Relaxed structures from a DFT study of these cases:
- an O vacancy with 2 N in place of 2 O beside it near the interface of amorphous HfO2 on amorphous InGaZn4O7
- an O vacancy near the interface of amorphous HfO2 on amorphous InGaZn4O7

They can include metastable forms and reference structures, such as a clean host or a free molecule. Learned potentials proposed many of the starting structures, and made any amorphous part.

A periodic cell (Ga11Hf40In11N2O154Zn44, charge +4), relaxed in r2SCAN:
262
Lattice="11 0 0 0 11 0 0 0 26.5684" pbc="T T T"
O 4.365 8.636 0.148
O 2.941 6.504 0.644
O 10.976 7.177 0.551
O 9.7 9.52 0.845
In 1.382 2.573 0.894
O 6.753 8.956 0.942
Zn 7.351 7.101 1.122
O 1.895 10.042 1.127
Zn 0.042 10.855 1.166
O 6.162 5.562 1.302
Zn 5.887 1.814 1.423
O 1.262 4.529 1.499
Zn 2.87 8.383 1.468
In 7.95 10.504 1.62
O 5.199 10.98 1.581
Zn 4.4 5.999 1.967
Zn 3.337 0.104 2.136
O 10.808 1.584 2.107
Zn 10.129 7.892 2.187
O 7.761 1.439 2.314
O 2.564 1.85 2.485
O 5.325 3.27 2.526
Zn 5.538 9.1 2.553
O 8.859 4.123 2.705
Zn 6.878 4.369 2.698
O 8.397 7.25 2.815
Ga 9.234 2.361 2.851
O 4.185 7.807 2.872
Zn 1.434 5.182 3.264
O 3.421 5.415 3.605
O 7.017 9.937 3.62
In 3.699 3.209 3.737
O 0.062 6.496 3.682
Zn 0.948 1.838 3.779
O 10.231 9.173 3.915
O 3.905 10.592 4.009
In 9.015 5.69 4.16
Zn 5.724 0.23 4.369
O 1.688 3.519 4.467
O 2.134 8.362 4.55
Zn 8.184 8.664 4.498
O 9.893 1.869 4.579
O 7.05 4.869 4.622
Ga 3.555 7.04 4.599
Ga 0.355 7.944 4.794
Zn 10.094 10.93 4.753
O 5 2.069 5.038
O 1.208 0.29 5.136
Ga 2.68 10.025 5.196
Zn 6.347 3.357 5.5
O 8.244 7.163 5.734
O 5 7.386 5.688
Zn 1.022 4.658 5.947
O 10.027 4.944 5.924
Zn 6.481 6.156 6.048
O 8.855 10.351 6.134
Zn 9.524 3.053 6.168
O 2.347 6.088 6.236
O 5.944 10.835 6.388
O 0.07 7.914 6.612
Ga 1.137 1.327 6.698
Zn 5.353 8.969 6.708
Zn 4.624 1.312 6.774
O 7.722 2.392 6.778
Ga 7.639 0.471 6.931
O 5.395 4.536 6.917
O 3.195 9.448 6.921
O 0.42 2.973 6.995
O 2.818 1.095 7.429
Zn 3.706 5.296 7.393
In 9.47 6.516 7.39
Zn 10.158 9.53 7.39
Zn 1.975 7.678 7.541
O 0.072 0.252 7.775
O 7.723 5.408 8.121
O 6.351 8.289 8.308
In 6.581 3.591 8.448
Ga 2.594 10.426 8.513
O 5.18 1.996 8.551
O 7.634 0.212 8.748
Zn 0.63 3.895 8.766
O 2.601 4.143 8.849
O 3.516 6.896 8.752
O 9.402 8.357 8.802
O 10.637 5.552 8.918
O 1.433 9.024 8.972
Zn 3.264 2.343 9.205
Zn 4.644 8.347 9.347
Zn 5.714 0.435 9.546
Ga 0.173 0.911 9.495
O 4.141 10.214 9.642
In 6.791 6.38 9.656
O 1.986 0.769 9.845
In 7.699 9.283 9.764
O 10.659 2.61 9.901
O 5.375 4.854 10.091
In 3.345 5.542 10.337
In 10.888 8.9 10.396
Zn 8.165 1.217 10.486
O 7.295 2.978 10.502
O 9.996 10.927 10.504
Ga 10.205 5.825 10.66
O 6.116 7.971 10.805
O 3.906 2.132 11.131
O 8.366 5.971 11.138
O 6.829 10.852 11.093
O 0.434 7.056 11.299
Zn 5.467 3.288 11.396
O 8.915 8.737 11.512
In 3.273 0.07 11.554
Zn 10.417 2.292 11.797
Zn 8.181 4.129 11.784
O 3.652 7.033 11.941
O 2.396 4.708 11.984
O 1.482 9.956 11.985
N 10.331 4.334 12.091
Zn 2.253 8.283 12.214
Zn 2.462 2.759 12.333
Zn 9.22 10.459 12.346
Ga 5.169 7.967 12.38
O 8.853 1.409 12.587
O 4.598 9.7 12.662
Zn 8.219 7.423 12.762
Zn 1.101 5.999 12.886
Zn 6.279 10.719 12.943
O 0.852 1.802 12.952
O 5.089 4.008 13.216
N 10.978 4.46 13.153
O 3.468 0.906 13.586
O 6.235 1.578 13.641
O 6.273 7.052 13.555
O 8 4.054 13.734
Zn 3.475 5.098 13.651
Zn 0.929 10.866 13.749
O 1.5 7.572 13.856
Ga 7.93 2.208 14.002
O 10.095 9.941 13.984
O 7.345 9.393 14.098
Zn 6.329 5.108 14.167
O 9.349 6.724 14.23
O 2.725 3.296 14.326
Zn 10.689 8.113 14.527
Hf 4.582 2.333 14.61
Zn 3.828 10.392 14.732
Hf 0.791 2.775 14.893
O 4.37 8.551 15.139
O 1.935 9.82 15.211
O 3.104 5.885 15.395
Hf 8.618 10.26 15.43
O 0.579 0.959 15.531
Hf 6.189 7.985 15.546
O 8.373 1.24 15.555
Hf 9.036 5.207 15.566
O 10.082 3.466 15.689
Hf 2.431 7.794 15.717
O 7.103 6.087 15.775
O 4.885 0.819 16.015
O 4.908 3.88 16.001
O 0.54 7.405 16.272
O 7.713 3.803 16.388
O 9.983 9.431 16.558
O 6.907 9.628 16.581
O 1.637 3.412 16.709
Hf 3.223 4.611 17.016
Hf 1.081 10.553 17.016
O 5.256 6.985 17.194
Hf 8.834 2.357 17.383
O 9.52 5.942 17.405
Hf 6.416 4.97 17.525
O 2.61 8.88 17.494
Hf 5.913 0.202 17.59
Hf 10.365 7.764 17.845
O 2.155 0.897 17.893
O 10.441 0.927 17.96
O 2.778 6.221 18.188
O 7.794 0.71 18.294
Hf 0.97 2.375 18.472
O 10.167 3.447 18.476
O 4.756 4.354 18.469
Hf 4.036 7.865 18.554
O 0.24 9.554 18.731
O 4.891 9.9 18.659
O 7.58 3.391 18.756
O 8.715 8.68 18.773
O 7.389 6.032 18.93
O 5.252 1.574 19.134
O 2.308 3.842 19.146
O 0.484 7.12 19.439
Hf 9.02 4.897 19.458
Hf 9.48 10.596 19.463
O 5.581 7.631 19.907
Hf 4.163 3.272 20.097
Hf 1.792 5.651 20.113
Hf 7.634 7.818 20.261
O 2.48 10.422 20.272
O 2.946 7.592 20.428
Hf 4.421 10.979 20.373
O 9.101 1.348 20.534
O 0.859 1.987 20.467
Hf 7.209 2.115 20.536
Hf 1.171 8.874 20.491
O 10.905 4.741 20.663
O 8.969 6.489 20.878
O 10.911 10.459 21.017
O 6.325 0.365 21.149
O 5.847 3.564 21.078
O 8.529 3.808 21.083
O 8.51 9.603 21.089
O 3.503 1.615 21.212
O 3.497 4.956 21.156
Hf 10.295 2.756 21.518
Hf 4.748 7.536 21.767
Hf 1.717 0.638 21.881
O 4.639 9.604 21.881
O 10.858 8.011 22.072
O 6.753 8.185 22.179
O 1.399 6.021 22.265
Hf 10.19 5.927 22.456
O 1.786 9.55 22.491
O 5.815 6.003 22.6
O 7.39 2.29 22.699
O 10.905 1.222 22.836
Hf 9.858 9.883 22.784
Hf 6.466 10.191 22.812
O 1.849 3.2 22.998
Hf 6.618 4.166 22.964
O 10.386 3.944 23.182
Hf 2.974 4.741 23.152
O 3.506 7.238 23.332
O 8.321 5.565 23.432
Hf 1.471 7.813 23.476
O 8.266 10.91 23.51
O 4.668 3.606 23.655
O 8.835 8.364 23.816
O 2.282 0.795 23.906
Hf 7.138 7.16 24.111
O 5.668 0.544 24.188
Hf 0.564 2.422 24.5
O 10.935 6.72 24.487
O 5.953 8.877 24.514
O 0.014 9.595 24.554
Hf 7.704 1.542 24.673
Hf 4.055 1.963 24.84
O 7.295 3.661 24.934
Zn 9.225 4.157 24.9
O 2.468 5.656 24.893
O 9.54 2.071 24.971
O 5.629 6.141 25.225
O 2.229 8.466 25.235
Hf 3.923 7.166 25.462
Hf 1.928 10.461 25.473
O 2.419 2.852 25.639
Hf 9.876 8.155 25.636
O 0.025 4.061 25.762
O 3.749 0.177 25.914
O 8.215 7.068 25.916
O 0.703 0.944 26.144
Hf 5.563 10.173 26.121
Zn 5.973 4.441 26.237
O 7.291 0.35 26.293
O 5.267 2.591 26.269
Hf 1.089 5.668 26.418

A periodic cell (Ga11Hf40In11N2O154Zn44, charge +4), relaxed in r2SCAN:
262
Lattice="11 0 0 0 11 0 0 0 26.5684" pbc="T T T"
O 4.35 8.6 0.203
O 10.934 7.112 0.524
O 2.95 6.456 0.66
O 9.715 9.487 0.829
In 1.458 2.481 0.869
O 6.729 8.959 0.971
Zn 7.332 7.111 1.122
Zn 0.175 10.755 1.058
O 6.181 5.544 1.303
Zn 5.891 1.799 1.473
O 1.27 4.448 1.497
Zn 2.844 8.329 1.527
O 1.847 9.928 1.552
In 7.981 10.493 1.571
O 5.152 10.986 1.554
O 10.854 1.538 2.02
Zn 4.428 5.978 1.986
Zn 3.309 0.024 2.209
O 7.806 1.433 2.238
Zn 10.159 7.904 2.175
O 2.626 1.831 2.484
O 5.398 3.245 2.611
Zn 5.527 9.115 2.584
O 8.903 4.111 2.674
Zn 6.932 4.365 2.69
Ga 9.293 2.344 2.758
O 8.422 7.231 2.797
O 4.236 7.755 2.923
Zn 1.474 5.133 3.251
O 3.453 5.366 3.607
O 7.05 9.947 3.614
Zn 0.973 1.788 3.718
O 0.102 6.468 3.672
In 3.733 3.168 3.763
O 10.229 9.132 3.934
In 9.057 5.674 4.137
O 3.986 10.528 4.052
Zn 8.186 8.618 4.431
Zn 5.777 0.172 4.457
O 9.922 1.848 4.503
O 1.709 3.458 4.463
O 7.107 4.853 4.629
Ga 3.583 6.992 4.628
O 2.17 8.329 4.594
Zn 10.095 10.913 4.692
Ga 0.389 7.92 4.785
O 1.244 0.261 5.099
O 5.048 2.002 5.061
Ga 2.712 9.999 5.197
Zn 6.38 3.322 5.454
O 8.266 7.17 5.724
O 5.003 7.33 5.798
Zn 1.009 4.615 5.901
O 10.025 4.917 5.916
Zn 9.522 3.011 6.101
O 2.337 6.037 6.137
Zn 6.528 6.115 6.072
O 8.888 10.423 6.137
O 5.953 10.753 6.488
Ga 1.177 1.306 6.641
O 0.093 7.91 6.616
Zn 4.67 1.3 6.811
O 7.735 2.379 6.782
O 5.394 4.458 6.868
Zn 5.279 8.905 6.875
Ga 7.641 0.466 6.969
O 0.395 2.915 6.959
O 3.193 9.458 6.952
Zn 3.739 5.301 7.27
Zn 10.135 9.53 7.332
O 2.847 1.122 7.409
In 9.468 6.504 7.378
Zn 1.955 7.657 7.489
O 0.225 0.157 7.771
O 7.647 5.506 8.09
In 6.588 3.625 8.436
Ga 2.559 10.481 8.507
O 5.211 1.997 8.588
O 3.459 6.83 8.563
Zn 0.633 3.886 8.687
O 6.159 8.282 8.727
O 7.635 0.186 8.782
O 2.586 4.114 8.838
O 9.367 8.372 8.753
O 10.716 5.582 8.858
O 1.56 8.978 9.054
Zn 3.285 2.342 9.199
Ga 0.178 0.965 9.44
Zn 5.728 0.394 9.544
Zn 4.293 8.34 9.473
O 4.107 10.281 9.684
O 1.979 0.826 9.832
In 6.807 6.42 9.755
O 10.637 2.652 9.853
In 7.734 9.286 9.873
O 5.387 4.889 10.069
In 3.341 5.55 10.219
In 10.899 8.9 10.28
O 10.007 10.974 10.423
Zn 8.168 1.232 10.489
O 7.32 3.001 10.484
Ga 10.357 5.795 10.628
O 8.535 5.895 11.043
O 3.895 2.192 11.148
O 6.847 10.825 11.134
O 0.563 7.067 11.245
O 3.744 7.483 11.242
Zn 5.503 3.309 11.358
O 6.664 7.743 11.42
O 9.134 8.8 11.485
In 3.252 0.154 11.574
Zn 10.508 2.343 11.768
Zn 8.251 4.128 11.777
Zn 2.193 8.336 12.002
O 1.478 10.077 12.031
N 10.506 4.354 12.088
O 2.693 4.939 12.094
Zn 9.414 10.545 12.293
Zn 2.563 2.947 12.377
Ga 5.129 7.929 12.406
O 8.926 1.456 12.534
Zn 8.294 7.447 12.599
O 4.578 9.671 12.752
O 0.953 1.903 12.935
Zn 1.255 6.044 12.906
Zn 6.308 10.61 12.972
O 5.21 3.89 13.2
N 0.126 4.519 13.158
O 3.531 0.936 13.63
O 6.316 1.445 13.706
O 8.054 4.034 13.714
Zn 3.751 5.209 13.814
O 1.623 7.683 13.756
Zn 0.916 10.937 13.773
O 5.361 6.803 13.855
Ga 7.985 2.179 13.983
O 10.064 9.943 13.987
O 9.347 6.705 14.08
O 7.286 9.103 14.102
Zn 6.345 5.001 14.308
Zn 10.697 8.101 14.336
O 2.817 3.369 14.36
Hf 4.658 2.335 14.598
Zn 3.75 10.358 14.648
Hf 0.86 2.854 14.887
O 1.851 9.868 15.239
Hf 8.542 10.191 15.4
O 0.604 1.037 15.512
O 8.436 1.198 15.534
Hf 9.071 5.25 15.517
O 2.969 5.951 15.463
O 4.26 8.732 15.494
Hf 6.057 7.951 15.576
O 10.13 3.523 15.662
Hf 2.324 7.862 15.729
O 7.164 6.158 15.752
O 4.991 4.099 15.904
O 4.949 1.051 16.144
O 0.392 7.432 16.127
O 7.742 3.831 16.33
O 9.911 9.514 16.583
O 6.839 9.661 16.553
O 1.683 3.438 16.728
Hf 3.246 4.667 17.013
Hf 1.005 10.615 17.023
O 5.231 6.918 17.232
Hf 8.843 2.372 17.346
O 9.496 5.96 17.389
Hf 6.433 4.972 17.499
Hf 5.909 0.219 17.612
O 2.406 8.842 17.58
Hf 10.311 7.79 17.792
O 2.124 0.893 17.944
O 10.437 0.968 17.942
O 2.776 6.211 18.244
O 7.801 0.715 18.308
O 10.159 3.477 18.444
O 4.775 4.289 18.42
Hf 0.964 2.417 18.466
Hf 3.982 7.888 18.541
O 4.794 9.931 18.647
O 7.574 3.397 18.708
O 8.653 8.655 18.724
O 0.15 9.581 18.741
O 7.373 6.038 18.946
O 5.29 1.581 19.181
O 2.293 3.858 19.19
O 0.445 7.122 19.377
Hf 9.02 4.916 19.451
Hf 9.423 10.61 19.455
O 5.534 7.658 19.881
Hf 4.157 3.301 20.09
Hf 1.757 5.66 20.132
Hf 7.605 7.809 20.241
O 2.89 7.629 20.437
Hf 1.105 8.872 20.417
O 2.45 10.379 20.384
Hf 4.4 10.991 20.381
O 9.079 1.338 20.547
O 0.799 2.017 20.451
Hf 7.184 2.109 20.514
O 10.867 4.758 20.663
O 8.947 6.508 20.905
O 8.497 3.804 21.038
O 8.55 9.562 21.035
O 3.455 1.644 21.13
O 5.835 3.555 21.096
O 3.515 5.013 21.149
O 10.928 10.466 21.052
O 6.301 0.346 21.167
Hf 10.249 2.783 21.525
Hf 4.726 7.519 21.743
Hf 1.668 0.704 21.829
O 4.581 9.6 21.89
O 10.958 8.053 22.036
O 6.71 8.211 22.165
O 1.38 6.014 22.251
Hf 10.138 5.953 22.503
O 5.807 5.998 22.582
O 7.411 2.291 22.695
O 10.889 1.27 22.847
Hf 9.821 9.844 22.77
O 1.744 3.326 22.929
O 1.756 9.732 22.886
Hf 6.354 10.2 22.86
Hf 6.578 4.137 22.989
Hf 2.965 4.765 23.146
O 10.307 3.978 23.182
O 3.504 7.243 23.323
O 8.258 5.518 23.468
Hf 1.485 7.747 23.49
O 8.21 10.846 23.487
O 4.626 3.582 23.656
O 8.858 8.233 23.708
O 2.369 1.043 23.761
Hf 7.09 7.154 24.078
O 5.634 0.588 24.202
O 10.916 6.72 24.442
Hf 0.553 2.506 24.478
O 5.899 8.871 24.532
O 10.839 9.628 24.606
Hf 7.728 1.501 24.663
Hf 4.049 1.966 24.887
Zn 9.159 4.145 24.922
O 2.407 5.714 24.863
O 9.545 2.063 24.987
O 7.237 3.594 24.96
Hf 1.864 10.47 24.966
O 5.584 6.112 25.207
O 2.185 8.464 25.259
Hf 3.899 7.175 25.489
O 2.389 2.942 25.61
Hf 9.848 8.123 25.631
O 10.966 4.093 25.743
O 3.634 0.084 25.794
O 8.148 7.109 25.892
O 0.807 0.872 26.019
Hf 5.485 10.171 26.164
O 7.262 0.31 26.257
Zn 5.941 4.426 26.253
O 5.184 2.6 26.363
Hf 1.09 5.619 26.452

A periodic cell (Ga11Hf40In11N2O154Zn44, charge +4), relaxed in r2SCAN:
262
Lattice="11 0 0 0 11 0 0 0 26.5684" pbc="T T T"
O 4.358 8.597 0.186
O 10.941 7.115 0.532
O 2.955 6.448 0.65
O 9.713 9.491 0.835
In 1.454 2.481 0.877
O 6.732 8.963 0.97
Zn 7.339 7.114 1.138
Zn 0.167 10.762 1.069
O 6.181 5.552 1.309
Zn 5.885 1.802 1.476
O 1.274 4.449 1.499
Zn 2.846 8.337 1.505
O 1.857 9.941 1.507
In 7.981 10.494 1.591
O 5.15 10.987 1.566
O 10.848 1.539 2.033
Zn 4.423 5.977 1.988
Zn 3.304 0.028 2.22
Zn 10.161 7.902 2.188
O 7.793 1.431 2.274
O 2.611 1.834 2.501
O 5.371 3.265 2.584
Zn 5.535 9.108 2.591
O 8.9 4.106 2.686
Zn 6.926 4.36 2.694
Ga 9.288 2.34 2.784
O 8.422 7.237 2.807
O 4.222 7.768 2.895
Zn 1.448 5.132 3.258
O 3.429 5.388 3.616
O 7.048 9.944 3.618
Zn 0.969 1.802 3.747
O 0.097 6.476 3.67
In 3.72 3.191 3.762
O 10.241 9.137 3.932
In 9.054 5.676 4.147
O 3.978 10.542 4.065
Zn 5.776 0.223 4.407
O 9.934 1.847 4.526
O 1.703 3.484 4.476
Zn 8.206 8.642 4.472
O 7.097 4.854 4.624
Ga 3.583 7.014 4.609
O 2.166 8.329 4.588
Zn 10.121 10.908 4.728
Ga 0.385 7.919 4.795
O 1.244 0.268 5.134
O 5.029 2.047 5.058
Ga 2.708 9.998 5.211
Zn 6.376 3.343 5.484
O 8.273 7.153 5.728
O 5.02 7.355 5.714
Zn 1.048 4.632 5.95
O 10.055 4.925 5.915
Zn 6.517 6.138 6.045
Zn 9.554 3.027 6.126
O 8.896 10.364 6.138
O 2.366 6.06 6.252
O 5.978 10.817 6.419
O 0.094 7.892 6.617
Ga 1.166 1.305 6.691
Zn 5.375 8.952 6.71
Zn 4.65 1.29 6.789
O 7.755 2.381 6.77
Ga 7.674 0.466 6.941
O 5.421 4.515 6.91
O 3.217 9.431 6.944
O 0.43 2.942 6.992
O 2.843 1.086 7.44
Zn 3.736 5.279 7.391
In 9.494 6.499 7.381
Zn 10.178 9.512 7.379
Zn 1.999 7.662 7.544
O 0.129 0.212 7.784
O 7.739 5.404 8.114
O 6.373 8.279 8.319
In 6.612 3.58 8.437
Ga 2.603 10.414 8.522
O 5.207 1.99 8.561
O 7.664 0.209 8.759
Zn 0.644 3.878 8.756
O 2.615 4.129 8.845
O 3.545 6.885 8.758
O 9.421 8.349 8.803
O 10.65 5.534 8.916
O 1.47 8.994 8.999
Zn 3.282 2.332 9.201
Zn 4.658 8.349 9.347
Zn 5.735 0.425 9.549
Ga 0.191 0.899 9.494
In 6.794 6.378 9.641
O 4.16 10.212 9.651
In 7.719 9.275 9.767
O 2.002 0.761 9.854
O 10.669 2.596 9.895
O 5.388 4.849 10.085
In 3.356 5.53 10.332
In 10.9 8.891 10.392
Zn 8.181 1.216 10.487
O 7.312 2.976 10.501
O 10.019 10.918 10.512
Ga 10.212 5.815 10.653
O 6.122 7.961 10.812
O 3.917 2.131 11.134
O 8.371 5.97 11.13
O 6.848 10.846 11.099
O 0.433 7.048 11.3
Zn 5.48 3.285 11.384
O 8.924 8.732 11.517
In 3.285 0.07 11.554
Zn 10.428 2.285 11.79
Zn 8.181 4.134 11.784
O 2.384 4.704 11.966
O 3.662 7.001 11.985
O 1.501 9.951 11.995
N 10.335 4.325 12.09
Zn 2.272 8.276 12.21
Zn 2.47 2.763 12.324
Zn 9.225 10.456 12.344
Ga 5.177 7.962 12.383
O 8.864 1.409 12.588
Zn 8.216 7.408 12.748
O 4.602 9.695 12.668
Zn 1.097 5.999 12.881
Zn 6.284 10.72 12.942
O 0.863 1.801 12.954
O 5.094 4.015 13.202
N 10.982 4.454 13.152
O 3.479 0.913 13.59
O 6.241 1.582 13.637
Zn 3.486 5.129 13.614
O 6.277 7.054 13.567
O 8.002 4.061 13.736
Zn 0.936 10.87 13.745
O 1.498 7.577 13.849
Ga 7.936 2.212 13.997
O 10.098 9.951 13.99
O 7.344 9.401 14.106
Zn 6.321 5.106 14.185
O 9.35 6.724 14.22
O 2.735 3.315 14.317
Zn 10.685 8.117 14.501
Hf 4.589 2.348 14.599
Zn 3.833 10.4 14.729
Hf 0.804 2.787 14.882
O 4.366 8.567 15.158
O 1.937 9.83 15.212
O 3.106 5.903 15.377
Hf 8.617 10.269 15.432
O 0.605 0.976 15.539
Hf 6.189 7.993 15.549
O 8.379 1.249 15.553
Hf 9.038 5.207 15.554
O 10.097 3.476 15.689
Hf 2.42 7.806 15.708
O 7.109 6.098 15.784
O 4.891 0.848 16.023
O 4.927 3.914 15.981
O 0.527 7.411 16.255
O 7.717 3.806 16.379
O 9.991 9.457 16.566
O 6.904 9.639 16.587
O 1.66 3.417 16.704
Hf 3.233 4.637 16.992
Hf 1.076 10.562 17.014
O 5.248 6.995 17.195
Hf 8.835 2.366 17.382
O 9.508 5.948 17.397
Hf 6.427 4.975 17.522
O 2.582 8.886 17.502
Hf 5.912 0.213 17.592
Hf 10.343 7.767 17.822
O 2.15 0.88 17.939
O 10.443 0.939 17.955
O 2.775 6.228 18.186
O 7.804 0.705 18.297
O 4.755 4.363 18.45
Hf 0.969 2.391 18.454
O 10.164 3.463 18.468
Hf 4.02 7.871 18.548
O 7.574 3.397 18.748
O 8.695 8.678 18.748
O 0.224 9.556 18.743
O 4.861 9.921 18.657
O 7.386 6.041 18.94
O 5.28 1.583 19.136
O 2.296 3.854 19.158
O 0.466 7.119 19.414
Hf 9.022 4.909 19.463
Hf 9.467 10.606 19.461
O 5.564 7.647 19.897
Hf 4.165 3.301 20.082
Hf 1.77 5.649 20.123
Hf 7.625 7.827 20.255
O 0.821 2.006 20.445
O 2.909 7.609 20.44
O 2.472 10.371 20.389
Hf 4.418 10.992 20.373
O 9.095 1.343 20.544
Hf 7.202 2.116 20.54
Hf 1.128 8.86 20.46
O 10.883 4.753 20.665
O 8.959 6.509 20.903
O 10.94 10.46 21.05
O 3.471 1.643 21.128
O 5.838 3.558 21.095
O 8.518 3.806 21.063
O 8.552 9.579 21.057
O 6.303 0.363 21.167
O 3.504 4.985 21.151
Hf 10.276 2.781 21.525
Hf 1.688 0.701 21.833
Hf 4.74 7.529 21.754
O 4.602 9.607 21.888
O 10.95 8.049 22.058
O 1.385 6.011 22.249
O 6.727 8.213 22.174
Hf 10.146 5.944 22.503
O 5.813 6.002 22.583
O 7.405 2.298 22.704
O 10.898 1.256 22.847
Hf 9.833 9.858 22.786
O 1.74 3.302 22.92
O 1.759 9.716 22.874
Hf 6.378 10.204 22.86
Hf 6.575 4.146 22.997
Hf 2.954 4.75 23.145
O 10.317 3.972 23.188
O 3.51 7.245 23.326
O 8.268 5.529 23.467
Hf 1.485 7.735 23.506
O 8.223 10.867 23.497
O 4.625 3.584 23.658
O 8.854 8.264 23.737
O 2.38 1.026 23.766
Hf 7.103 7.16 24.092
O 5.646 0.587 24.206
O 10.909 6.716 24.449
Hf 0.552 2.496 24.487
O 5.918 8.882 24.53
O 10.855 9.63 24.619
Hf 7.724 1.51 24.678
Hf 4.055 1.962 24.89
Zn 9.166 4.152 24.925
O 2.396 5.716 24.852
O 9.546 2.064 24.991
O 7.246 3.608 24.964
Hf 1.873 10.466 24.984
O 5.593 6.111 25.206
O 2.189 8.459 25.266
Hf 3.904 7.165 25.486
O 2.393 2.937 25.612
Hf 9.85 8.13 25.645
O 10.971 4.088 25.747
O 3.644 0.087 25.802
O 8.155 7.104 25.904
O 0.809 0.875 26.022
Hf 5.495 10.171 26.169
O 7.266 0.323 26.275
Zn 5.951 4.431 26.265
O 5.201 2.599 26.355
Hf 1.091 5.62 26.455
